Relaxed structures: I41/amd Sn(110) on P4/mmm TiAlN2(110) [rock salt (100)]

5 cells of Sn(110) on 4 of TiAlN2(110), with [1-10] along [001]; the film is strained by +3.8% and +1.9% in the plane and −1.8% along its normal. The learned potential PET-MAD placed the film on the substrate, for up to three pairs of terminations. DFT then relaxed up to 6 Å on each side of the interface, with the rest of the substrate held and the rest of the film rigid, and the same atoms of each slab alone.

The interface (Al24N48Sn30Ti24), relaxed in r2SCAN+rVV10:
126
Lattice="0 8.4131 0 -8.2685 -4.2066 0 0 0 38.4" pbc="T T F"
N -6.203 -2.106 7.605
N -6.203 2.101 7.605
N -2.069 2.101 7.605
N -2.069 6.307 7.605
Ti -4.135 -2.103 7.819
Al -6.201 0.001 7.822
N -4.136 -0.001 7.799
Al -2.067 0.001 7.822
N -0.002 -0.001 7.799
Ti -4.135 2.103 7.819
Ti -0.001 2.103 7.819
Al -6.201 4.208 7.822
N -4.136 4.206 7.799
Al -2.067 4.208 7.822
N -0.002 4.206 7.799
Ti -0.001 6.31 7.819
Ti -6.204 -2.105 9.827
N -4.137 -2.105 9.783
N -6.203 0 9.829
Al -4.134 0 9.811
N -2.069 0 9.829
Al 0 0 9.811
Ti -6.204 2.101 9.827
N -4.137 2.102 9.783
Ti -2.069 2.101 9.827
N -0.002 2.102 9.783
N -6.203 4.206 9.829
Al -4.134 4.207 9.811
N -2.069 4.206 9.829
Al 0 4.207 9.811
Ti -2.069 6.308 9.827
N -0.002 6.308 9.783
Ti -4.135 -2.104 11.849
Ti -4.135 2.102 11.849
Ti -0.001 2.102 11.849
Ti -0.001 6.309 11.849
N -6.203 -2.104 11.871
Al -6.201 0.001 11.87
N -4.135 0.001 11.859
Al -2.066 0.001 11.87
N -0.001 0.001 11.859
N -6.203 2.102 11.871
N -2.069 2.103 11.871
Al -6.201 4.207 11.87
N -4.135 4.207 11.859
Al -2.066 4.207 11.87
N -0.001 4.207 11.859
N -2.069 6.309 11.871
Al -8.267 0.001 13.938
N -6.203 0.001 13.912
Al -4.138 0.001 13.938
N -2.069 0 13.912
Al -0.001 0 13.941
N -4.136 2.104 13.909
N -0.001 2.1 13.909
N -6.202 4.207 13.913
Al -4.134 4.206 13.94
N -2.067 4.207 13.911
N -4.135 6.307 13.908
N -0.001 6.31 13.909
Ti -6.202 -2.103 13.961
Ti -6.202 2.105 13.957
Ti -2.068 2.104 13.96
Ti -2.069 6.309 13.959
N -8.265 0 15.935
N -4.141 0 15.933
N -0.002 -0.002 15.941
N -4.132 4.205 15.94
Ti -8.268 -2.104 16.013
N -6.202 -2.1 16
Ti -4.136 -2.104 16.013
Al -6.202 0.006 16.01
Al -2.079 -0.001 15.999
Ti -8.263 2.104 16.017
N -6.202 2.119 16.011
Ti -4.141 2.104 16.016
N -2.069 2.107 16.001
Al -6.2 4.202 16.01
Al -2.059 4.208 16.004
N -2.066 6.314 16.003
N -6.204 0.001 17.942
N -2.094 0.006 17.932
N -2.046 4.208 17.943
Ti -6.2 -2.119 17.988
Ti -6.203 2.094 18.041
Ti -2.07 2.095 17.99
N -6.198 4.229 17.953
Ti -2.064 6.305 17.997
N -4.133 2.103 18.112
N -0.003 2.062 18.114
N -4.13 6.271 18.119
N -0.004 6.312 18.106
Al -8.265 -0.005 18.22
Al -4.141 -0.004 18.224
Al -0.019 -0.005 18.191
Al -4.113 4.2 18.201
Sn -1.161 -0.346 20.939
Sn -6.311 3.478 20.881
Sn -4.488 -0.251 20.987
Sn -8.003 -0.218 20.983
Sn -3.157 3.882 21.013
Sn -6.316 -2.258 22.469
Sn -1.341 2.04 22.711
Sn -2.987 6.255 22.756
Sn -4.634 1.922 22.939
Sn -8.036 1.956 22.915
Sn -6.091 -0.073 24.945
Sn -2.771 -0.043 24.974
Sn -1.1 4.141 24.987
Sn -7.725 4.178 24.975
Sn -4.374 4.193 24.966
Sn -7.992 -1.92 26.931
Sn -4.685 -1.92 26.931
Sn -6.338 2.286 26.931
Sn -3.031 2.286 26.931
Sn -1.377 6.493 26.931
Sn -7.167 0.182 29.018
Sn -3.86 0.182 29.018
Sn -0.552 0.182 29.018
Sn -5.513 4.389 29.018
Sn -2.206 4.389 29.018
Sn -6.374 -1.933 30.949
Sn -8.028 2.274 30.949
Sn -4.72 2.274 30.949
Sn -1.413 2.274 30.949
Sn -3.067 6.48 30.949

The strained slab of I41/amd Sn(110) alone (Sn30), relaxed in r2SCAN+rVV10:
30
Lattice="0 8.4131 0 -8.2685 -4.2066 0 0 0 23.04" pbc="T T F"
Sn -8.072 -0.375 6.479
Sn -4.771 -0.376 6.481
Sn -1.458 -0.376 6.48
Sn -6.422 3.831 6.48
Sn -3.116 3.829 6.482
Sn -6.395 -2.242 8.336
Sn -8.047 1.965 8.335
Sn -4.742 1.965 8.336
Sn -1.431 1.965 8.333
Sn -3.087 6.174 8.333
Sn -6.081 -0.09 10.538
Sn -2.772 -0.089 10.536
Sn -7.735 4.116 10.538
Sn -4.426 4.117 10.537
Sn -1.119 4.117 10.537
Sn -8.05 -1.979 12.495
Sn -4.742 -1.979 12.495
Sn -6.396 2.227 12.495
Sn -3.089 2.227 12.495
Sn -1.435 6.434 12.495
Sn -7.225 0.123 14.583
Sn -3.917 0.123 14.583
Sn -0.61 0.123 14.583
Sn -5.571 4.33 14.583
Sn -2.264 4.33 14.583
Sn -6.432 -1.992 16.514
Sn -8.085 2.215 16.514
Sn -4.778 2.215 16.514
Sn -1.471 2.215 16.514
Sn -3.124 6.421 16.514
